Relaxed structures: amorphous Sb25Ge11Te37Se27

A learned potential made each cell by melting and quenching, and DFT then relaxed it at 0 K.

A cell of the glass, with its volume free (Ge11Sb24Se26Te36), relaxed in r2SCAN+rVV10:
97
Lattice="14.7198 0 0 0 14.7198 0 0 0 14.7198" pbc="T T T"
Sb 12.192 0.676 0.04
Sb 10.724 8.836 0.069
Te 0.76 7.569 0.241
Se 1.746 11.434 0.549
Ge 7.833 12.603 0.485
Sb 2.998 3.492 0.588
Se 8.01 3.616 1.139
Se 4.61 8.922 1.336
Te 12.669 10.476 1.398
Se 4.85 2.052 1.536
Ge 2.29 9.31 1.475
Se 8.741 14.526 1.52
Se 1.096 2.053 1.597
Te 11.497 6.604 1.664
Se 13.42 13.965 1.843
Te 11.82 2.64 2.113
Te 8.249 10.666 2.223
Te 2.824 5.614 2.707
Sb 13.734 8.012 2.75
Se 6.983 6.825 2.949
Se 3.171 13.614 2.971
Ge 2.092 0.954 3.487
Ge 12.947 0.804 3.596
Te 0.181 4.964 3.624
Sb 9.033 5.567 3.844
Se 1.889 9.554 3.805
Sb 1.145 12.124 3.787
Sb 9.186 12.93 3.762
Sb 5.298 4.241 3.882
Se 6.8 13.7 4.445
Se 12.061 4.357 4.72
Te 11.784 9.009 4.87
Sb 7.718 9.146 4.874
Se 0.209 0.783 4.976
Te 4.035 1.871 5.032
Te 7.844 3.149 5.075
Se 11.402 0.301 5.338
Se 5.416 10.134 5.726
Te 12.982 11.374 5.714
Te 0.704 6.096 6.14
Ge 10.905 2.598 6.184
Te 4.782 5.934 6.2
Ge 6.608 12.14 6.259
Te 9.121 6.956 6.397
Te 2.174 12.168 6.419
Te 9.033 11.203 6.508
Sb 12.717 5.615 6.944
Ge 6.482 0.927 6.951
Sb 0.348 10.127 7.21
Sb 2.886 3.481 7.398
Sb 7.163 4.937 7.453
Te 13.142 2.957 7.972
Se 5.72 13.423 8.034
Se 8.67 1.154 8.236
Te 2.609 0.726 8.445
Te 14.702 14.313 8.408
Te 12.314 8.765 8.554
Te 11.701 12.806 8.729
Te 5.276 2.732 8.835
Te 3.432 8.53 9.05
Se 6.98 6.897 9.678
Te 14.107 6.926 9.664
Sb 8.367 13.782 9.726
Te 10.454 5.58 9.848
Te 0.216 11.124 9.908
Sb 11.046 2.726 9.976
Te 1.642 4.456 10.029
Sb 4.42 6.107 10.193
Se 9.289 9.395 10.383
Ge 7.984 4.867 10.834
Sb 11.716 10.41 10.791
Te 14.519 0.933 10.919
Ge 2.413 1.999 10.898
Sb 1.331 8.681 10.882
Se 6.11 11.17 10.876
Te 10.989 14.357 10.908
Te 2.858 12.564 11.232
Se 6.572 0.238 11.393
Te 12.429 4.251 11.984
Ge 8.049 10.478 12.045
Ge 5.324 13.078 12.151
Se 9.28 2.082 12.7
Te 12.394 8.051 12.674
Se 5.667 3.668 12.87
Te 3.996 6.85 12.923
Sb 1.129 14.077 12.959
Te 8.749 6.271 13.126
Te 9.492 12.286 13.232
Se 13.64 12.799 13.155
Sb 4.681 9.605 13.533
Te 14.161 2.543 13.637
Se 7.202 9.119 13.827
Sb 14.484 10.215 13.902
Sb 6.947 1.797 14.232
Sb 10.202 3.98 14.161
Se 5.493 12.725 14.535
Sb 6.378 5.48 14.629

A cell of the glass, with its volume free (Ge11Sb26Se28Te38), relaxed in r2SCAN+rVV10:
103
Lattice="15.1016 0 0 0 15.1016 0 0 0 15.1016" pbc="T T T"
Se 11.448 1.179 0.295
Sb 7.108 10.546 0.311
Se 1.647 4.031 0.529
Ge 3.431 11.44 0.678
Te 11.819 8.531 0.975
Se 7.286 1.332 1.072
Se 14.748 0.618 1.169
Ge 10.706 10.887 1.389
Ge 15.043 9.976 1.466
Ge 11.071 3.18 1.579
Te 1.075 7.459 1.804
Sb 1.859 1.773 1.876
Se 5.094 10.306 1.944
Se 13.207 4.123 2.01
Sb 9.881 14.572 2.174
Sb 6.491 4.281 2.254
Te 1.508 12.054 2.289
Te 5.439 6.937 2.445
Se 11.761 12.76 2.396
Sb 9.666 7.32 2.459
Te 8.605 10.05 2.816
Sb 5.355 0.55 3.398
Se 9.668 2.917 3.44
Se 4.445 3.141 3.411
Te 7.561 13.171 3.389
Sb 13.463 7.182 3.586
Te 13.616 10.016 3.811
Ge 13.726 2.832 3.931
Se 12.764 0.66 4.002
Se 0.988 2.866 4.094
Sb 2.308 6.387 4.165
Te 3.186 9.063 4.55
Te 3.102 14.349 4.767
Te 10.938 7.11 4.975
Te 6.607 7.486 5.024
Sb 10.817 1.62 5.59
Te 8.053 5.224 5.56
Te 14.591 12.997 5.572
Se 6.424 0.966 5.773
Te 15.099 6.51 5.873
Sb 0.554 10.373 5.881
Te 10.351 11.01 6.016
Sb 8.701 13.258 6.064
Te 12.706 3.757 6.168
Te 6.194 12.071 6.644
Ge 4.219 0.508 6.709
Sb 6.226 3.753 7.126
Sb 4.198 8.884 7.134
Sb 14.159 0.983 7.388
Te 2.814 2.63 7.41
Sb 12.441 12.201 7.61
Te 13.623 9.52 7.672
Ge 0.996 13.837 7.686
Te 3.033 6.35 7.786
Se 11.848 0.052 7.896
Te 2.728 11.304 7.909
Te 8.676 2.725 8.171
Sb 9.576 5.356 8.797
Se 7.983 9.469 8.969
Te 4.613 14.56 9.036
Te 5.492 5.828 9.09
Te 12.199 4.587 9.377
Sb 6.741 11.712 9.396
Se 8.788 13.385 9.444
Se 11.209 8.162 9.455
Se 14.646 13.086 9.564
Te 14.914 1.904 9.935
Sb 0.442 10.665 9.99
Sb 3.33 1.782 10.068
Se 14.845 7.074 10.055
Te 10.843 12.112 10.398
Te 5.693 3.186 10.915
Se 3.014 8.235 11.025
Sb 9.606 9.514 10.965
Ge 12.967 8.108 11.098
Te 10.78 1.341 11.394
Te 8.693 5.394 11.526
Se 2.109 12.073 11.68
Se 2.113 4.57 11.789
Se 13.395 10.328 11.786
Ge 13.321 1.254 11.935
Sb 11.368 4.641 12.177
Te 6.268 0.761 12.322
Sb 1.083 6.929 12.284
Ge 3.246 10.19 12.402
Sb 5.912 7.63 12.605
Se 5.662 10.243 12.583
Se 12.34 6.973 13.042
Se 13.616 14.234 12.952
Se 2.137 1.044 13.153
Se 13.839 3.073 13.44
Ge 1.123 3.177 13.489
Sb 9.315 1.701 13.926
Te 10.313 11.705 14.04
Te 4.443 13.306 14.244
Te 8.036 8.043 14.415
Sb 0.707 14.276 14.379
Se 2.489 9.528 14.533
Te 5.729 4.355 14.587
Te 4.081 6.659 14.634
Sb 5.026 1.149 14.843
Te 8.638 13.836 14.765
Te 9.761 4.645 15.036

A cell of the glass, with its volume free (Ge11Sb24Se26Te36), relaxed in r2SCAN+rVV10:
97
Lattice="14.7377 0 0 0 14.7377 0 0 0 14.7377" pbc="T T T"
Se 10.945 12.278 0.017
Sb 5.271 4.482 0.368
Te 1.494 1.675 0.919
Sb 9.62 3.095 0.879
Te 13.96 5.687 1.059
Se 1.824 12.348 1.312
Sb 11.529 7.14 1.466
Sb 3.515 14.382 1.491
Te 4.965 9.448 1.653
Te 8.63 0.357 1.753
Te 7.454 5.719 1.756
Te 1.115 8.937 1.753
Sb 13.421 10.347 2.057
Te 5.389 2.386 2.232
Sb 13.404 2.825 2.184
Se 2.776 5.567 2.306
Te 12.928 14.563 2.832
Te 5.715 12.282 2.986
Se 10.973 3.5 3.136
Sb 2.947 10.896 3.125
Sb 2.64 3.042 3.295
Sb 0.646 6.58 3.427
Sb 5.272 7.476 3.742
Te 12.239 8.534 3.882
Se 2.395 0.033 4.096
Sb 10.415 0.493 4.075
Te 9.625 12.348 4.213
Te 7.507 9.105 4.463
Te 14.653 3.452 4.641
Te 6.235 14.617 4.72
Te 14.463 11.784 5.172
Ge 6.6 4.774 5.37
Sb 14.329 14.689 5.36
Te 3.139 8.231 5.496
Se 4.31 3.914 5.72
Te 10.171 6.086 5.766
Ge 3.883 14.227 5.857
Ge 7.481 12.374 6.047
Te 8.128 2.578 6.403
Ge 8.301 7.75 6.494
Te 3.908 11.706 6.641
Te 2.698 5.703 6.748
Sb 10.977 12.004 6.773
Te 11.823 14.676 6.851
Te 12.373 3.461 7.28
Te 0.019 7.428 7.421
Se 2.999 0.985 7.498
Te 6.362 6.394 7.525
Te 1.267 11.83 7.473
Sb 11.722 8.212 7.877
Se 8.927 13.03 7.986
Sb 9.871 4.491 8.134
Se 9.189 9.34 8.062
Ge 7.222 1.743 8.716
Se 6.269 14.275 8.784
Se 14.678 0.584 9.126
Ge 4.033 0.072 9.434
Se 1.702 3.97 9.368
Sb 13.908 5.144 9.43
Sb 0.287 9.165 9.644
Se 12.556 10.082 9.618
Sb 12.271 1.434 9.741
Te 5.467 3.535 9.65
Se 11.31 6.452 9.741
Te 4.131 8.766 9.772
Se 9.026 1.836 10.249
Se 3.126 12.721 10.157
Te 8.057 7.748 10.529
Sb 6.68 10.35 10.479
Sb 14.09 13.141 10.549
Se 11.711 13.831 11.044
Sb 1.142 2.46 11.441
Sb 7.912 4.071 11.44
Te 4.454 1.592 11.501
Se 13.31 3.363 11.505
Sb 2.509 6.067 11.537
Te 14.56 7.119 11.65
Se 9.266 11.176 11.658
Ge 3.719 9.373 12.243
Sb 10.175 8.8 12.321
Te 6.294 6.574 12.431
Ge 2.527 12.985 12.481
Te 8.129 14.172 12.726
Se 1.844 10.726 12.818
Se 5.76 10.446 12.874
Te 0.265 14.105 13.065
Se 2.003 4.227 13.272
Te 10.353 5.258 13.289
Se 4.354 13.986 13.535
Te 6.89 2.611 13.685
Se 3.186 7.532 13.655
Ge 8.53 11.756 13.999
Te 11.642 1.715 14.088
Ge 8.283 6.537 14.197
Ge 10.089 14.397 14.389
Se 8.748 8.806 14.531
Se 12.449 9.062 14.689

A cell of the glass, with its volume free (Ge11Sb26Se28Te38), relaxed in r2SCAN+rVV10:
103
Lattice="14.9985 0 0 0 14.9985 0 0 0 14.9985" pbc="T T T"
Se 14.93 7.107 0.349
Se 1.436 1.446 0.549
Ge 4.205 10.628 0.612
Se 9.538 8.138 0.678
Sb 4.686 14.114 0.703
Ge 8.166 1.684 0.919
Se 13.319 3.511 0.906
Te 9.263 14.304 0.908
Ge 13.076 13.096 0.997
Sb 12.633 9.565 1.095
Te 14.92 11.236 1.219
Sb 8.264 5.931 1.495
Se 2.839 8.938 1.592
Se 11.183 11.78 1.566
Se 3.054 4.99 1.865
Ge 14.495 1.785 1.95
Ge 2.479 2.737 2.329
Te 5.691 11.97 2.328
Se 6.215 7.248 2.469
Se 12.982 14.981 2.52
Sb 11.636 4.385 2.771
Sb 5.763 3.976 2.941
Se 4.394 1.705 3.259
Te 8.217 2.391 3.395
Te 1.523 13.937 3.413
Se 13.099 6.308 3.732
Se 0.658 2.609 3.888
Te 8.296 9.907 3.942
Sb 10.748 8.177 4.01
Se 9.22 5.914 4.154
Sb 2.87 11.538 4.249
Te 9.827 13.816 4.539
Te 12.065 2.402 4.75
Se 12.176 10.689 4.812
Se 1.732 6.085 4.954
Sb 6.974 7.229 4.989
Te 4.326 8.838 5.267
Se 5.769 4.716 5.406
Sb 14.286 13.219 5.366
Ge 2.728 0.266 5.524
Sb 7.42 14.927 5.656
Sb 14.042 5.085 6.027
Te 0.683 10.77 6.026
Sb 9.777 11.359 5.974
Te 4.301 13.085 6.096
Sb 2.943 3.939 6.607
Se 10.593 7.919 6.571
Sb 2.173 7.666 6.862
Te 11.492 4.125 6.952
Sb 12.577 9.426 7.277
Te 11.787 13.739 7.286
Te 8.763 1.818 7.366
Se 14.227 7.239 7.544
Te 0.693 14.682 7.451
Te 4.524 1.608 7.617
Te 5.351 9.857 7.77
Te 7.439 12.998 7.786
Se 3.722 5.862 8.231
Te 0.628 3.559 8.431
Sb 1.917 12.274 8.464
Se 7.872 6.678 8.733
Sb 9.275 14.644 9.174
Sb 6.45 2.736 9.297
Te 11.571 5.606 9.696
Te 10.738 9.801 9.739
Sb 5.765 7.882 9.752
Te 12.879 13.549 9.89
Ge 9.733 7.471 10.008
Te 14.604 11.432 9.954
Te 3.906 13.918 10.194
Te 6.831 10.488 10.423
Te 12.322 1.833 10.542
Sb 1.605 5.227 10.562
Te 2.695 9.606 10.625
Te 10.083 3.45 10.677
Te 14.58 7.357 10.915
Te 7.215 0.622 10.997
Se 0.711 0.544 11.356
Te 4.215 3.122 11.397
Sb 4.535 11.483 11.916
Se 8.837 7.239 12.213
Te 9.282 12.17 12.2
Sb 3.136 0.633 12.327
Se 0.466 4.18 12.831
Sb 13.986 1.714 12.942
Te 1.182 10.214 12.936
Sb 7.176 3.439 12.968
Se 3.121 6.798 13.15
Ge 14.225 6.238 13.212
Sb 10.14 14.672 13.203
Te 12.276 9.609 13.272
Te 12.914 13.788 13.454
Ge 10.699 7.597 13.642
Se 11.967 5.562 13.683
Se 6.274 13.533 13.654
Te 5.851 9.497 13.961
Te 6.212 5.832 14.171
Te 9.686 3.103 14.387
Ge 3.708 4.622 14.391
Ge 1.855 8.219 14.492
Sb 7.775 11.664 14.659
Se 2.89 12.463 14.746
Se 6.01 2.034 14.876

A cell of the glass, with its volume free (Ge11Sb24Se26Te36), relaxed in r2SCAN+rVV10:
97
Lattice="14.7207 0 0 0 14.7207 0 0 0 14.7207" pbc="T T T"
Te 7.771 5.326 0.186
Sb 3.235 9.782 0.353
Se 4.628 2.346 0.623
Te 14.093 13.822 0.607
Sb 14.051 3.818 0.736
Se 11.988 2.26 0.802
Se 3.88 6.032 0.97
Te 5.717 11.426 1.034
Te 8.58 1.631 1.29
Sb 10.072 6.644 1.671
Te 8.801 9.18 1.792
Te 12.789 11.43 1.776
Sb 10.209 13.927 1.818
Ge 4.155 4.012 2.202
Se 1.915 10.869 2.336
Ge 6.078 1.356 2.597
Te 3.368 14.609 2.606
Te 0.508 0.109 2.889
Sb 10.642 2.848 2.927
Se 1.997 3.381 3.022
Se 8.327 12.61 2.993
Se 13.342 4.924 3.063
Te 12.206 8.727 3.051
Sb 3.946 11.998 3.514
Se 1.686 7.28 3.578
Se 5.913 3.569 3.723
Se 8.935 6.027 3.919
Ge 0.789 5.158 4.043
Te 11.447 0.417 4.195
Sb 14.645 9 4.492
Te 5.068 8.977 4.952
Se 7.57 0.886 5.211
Ge 0.205 13.437 5.233
Te 12.788 11.976 5.389
Sb 10.925 6.781 5.513
Sb 8.758 13.115 5.51
Te 5.777 6.428 5.65
Te 9.323 9.942 5.684
Te 2.321 12.196 6.025
Se 3.81 1.846 6.174
Te 11.729 4.133 6.212
Se 1.124 4.546 6.331
Se 6.326 12.438 6.268
Ge 6.833 10.109 6.51
Se 0.128 0.71 6.584
Te 13.665 8.017 7.022
Sb 9.743 1.711 7.111
Sb 5.98 1.144 7.343
Te 7.522 3.619 7.599
Sb 2.325 7.494 7.693
Sb 2.436 0.287 7.842
Sb 13.829 5.27 7.903
Te 9.476 7.08 8.109
Ge 10.586 9.664 8.116
Te 12.093 12.571 8.17
Te 4.843 6.307 8.254
Se 8.703 14.461 8.579
Sb 0.223 10.994 8.709
Te 6.682 9.258 8.983
Te 2.964 10.013 9.013
Se 11.214 2.232 9.331
Te 1.303 2.655 9.324
Sb 13.594 14.653 9.46
Te 8.777 10.894 9.701
Te 11.429 6.657 10.033
Se 0.956 13.127 10.022
Te 5.027 13.345 9.957
Te 1.483 6.263 10.08
Te 4.855 2.826 10.446
Sb 7.743 3.208 10.448
Sb 9.827 0.547 10.787
Se 14.023 9.665 10.766
Se 7.487 5.688 10.968
Te 11.778 13.209 11.211
Sb 12.584 3.99 11.591
Sb 1.682 8.843 11.594
Ge 5.049 11.192 11.578
Ge 4.643 0.508 11.672
Ge 1.36 2.348 11.922
Te 4.583 7.397 12.315
Sb 9.561 5.997 12.557
Se 2.47 0.415 12.711
Se 10.233 3.451 12.652
Se 7.795 8.873 12.683
Se 13.88 1.866 12.758
Te 11.481 9.339 12.862
Te 2.694 11.608 12.96
Se 1.85 4.381 13.078
Se 6.251 0.256 13.409
Sb 4.439 4.716 13.423
Ge 6.285 12.542 13.425
Te 12.968 5.848 13.719
Te 8.946 12.594 13.718
Sb 13.724 10.779 13.833
Ge 9.35 10.041 14.092
Te 0.546 8.478 14.439
Sb 6.358 7.86 14.623

A cell of the glass, with its volume free (Ge11Sb26Se28Te38), relaxed in r2SCAN+rVV10:
103
Lattice="15.0753 0 0 0 15.0753 0 0 0 15.0753" pbc="T T T"
Sb 0.565 13.207 0.192
Sb 5.475 0.249 0.384
Sb 6.737 4.183 0.379
Sb 8.949 9.439 0.446
Se 2.064 2.587 1.408
Se 14.039 4.494 1.373
Te 3.087 13.286 1.557
Te 10.364 6.485 1.738
Se 7.561 14.445 1.674
Se 9.283 2.63 1.786
Ge 3.045 6.777 1.808
Te 11.205 10.578 1.787
Se 12.07 14.558 1.833
Te 14.529 0.196 1.869
Te 5.666 6.584 1.947
Ge 0.147 9.625 1.896
Te 6.734 10.297 2.022
Te 2.755 9.342 2.206
Te 5.174 2.296 2.629
Se 14.715 11.78 2.773
Ge 11.815 8.319 2.936
Se 14.179 7.864 3.085
Sb 0.424 3.749 3.37
Sb 7.702 1.359 3.456
Sb 10.161 4.304 3.616
Se 1.942 5.942 3.75
Sb 2.061 12.194 4.036
Sb 7.518 12.11 4.175
Sb 4.978 4.972 4.348
Se 12.998 1.574 4.575
Te 5.091 13.581 4.634
Te 13.217 5.383 4.913
Te 7.674 4.516 5.179
Te 10.924 8.969 5.295
Te 1.421 14.653 5.254
Sb 7.72 7.899 5.363
Ge 13.586 14.366 5.432
Te 4.892 7.497 5.787
Se 6.93 10.412 6.065
Te 10.821 12.234 6.129
Ge 12.94 3.223 6.271
Te 8.849 14.182 6.471
Se 3.528 3.411 6.556
Se 14.339 11.459 6.861
Te 3.119 10.828 7.088
Te 10.533 3.51 7.163
Sb 3.658 13.624 7.227
Te 0.687 7.02 7.29
Sb 11.232 6.976 7.291
Se 6.706 1.307 7.637
Se 8.615 7.291 7.738
Se 14.754 2.909 7.782
Se 13.103 14.993 7.831
Sb 3.273 5.838 8.08
Ge 4.996 2.841 8.31
Sb 8.534 11.898 8.254
Sb 12.498 12.572 8.506
Sb 10.373 1.219 8.845
Ge 15.037 5.057 8.792
Se 12.349 8.906 8.835
Sb 0.873 10.924 8.796
Se 6.066 4.883 8.943
Te 5.758 12.717 9.233
Te 1.32 13.661 9.49
Te 5.825 8.615 9.588
Se 1.9 4.517 10.048
Se 12.957 5.252 10.013
Sb 6.613 0.283 10.083
Te 3.992 1.519 10.305
Se 8.715 2.734 10.436
Te 9.152 9.32 10.421
Te 9.836 13.362 10.406
Te 3.391 7.688 10.556
Se 12.148 1.81 10.672
Ge 12.97 7.54 10.655
Sb 5.719 6.176 11.358
Se 0.016 8.119 11.56
Te 14.104 13.164 11.632
Sb 3.405 13.481 11.671
Sb 6.867 10.306 11.804
Sb 10.874 11.008 11.942
Sb 14.856 1.004 11.984
Ge 10.317 2.247 12.127
Te 2.465 11.06 12.678
Se 0.416 3.713 12.782
Te 11.498 7.912 12.798
Te 6.704 1.952 13.418
Te 9.512 0.155 13.529
Te 5.939 13.115 13.525
Te 2.026 0.167 13.628
Te 4.566 3.873 13.566
Te 8.476 5.713 13.585
Te 10.791 4.16 13.806
Te 6.061 8.438 13.755
Se 9.016 11.453 13.768
Se 13.229 1.65 13.933
Sb 14.177 7.38 13.901
Se 12.785 12.774 13.909
Te 2.23 6.177 14.496
Ge 11.866 14.871 14.546
Se 14.652 9.797 14.681
Sb 4.414 11.035 14.821
Ge 0.809 3.962 15.05
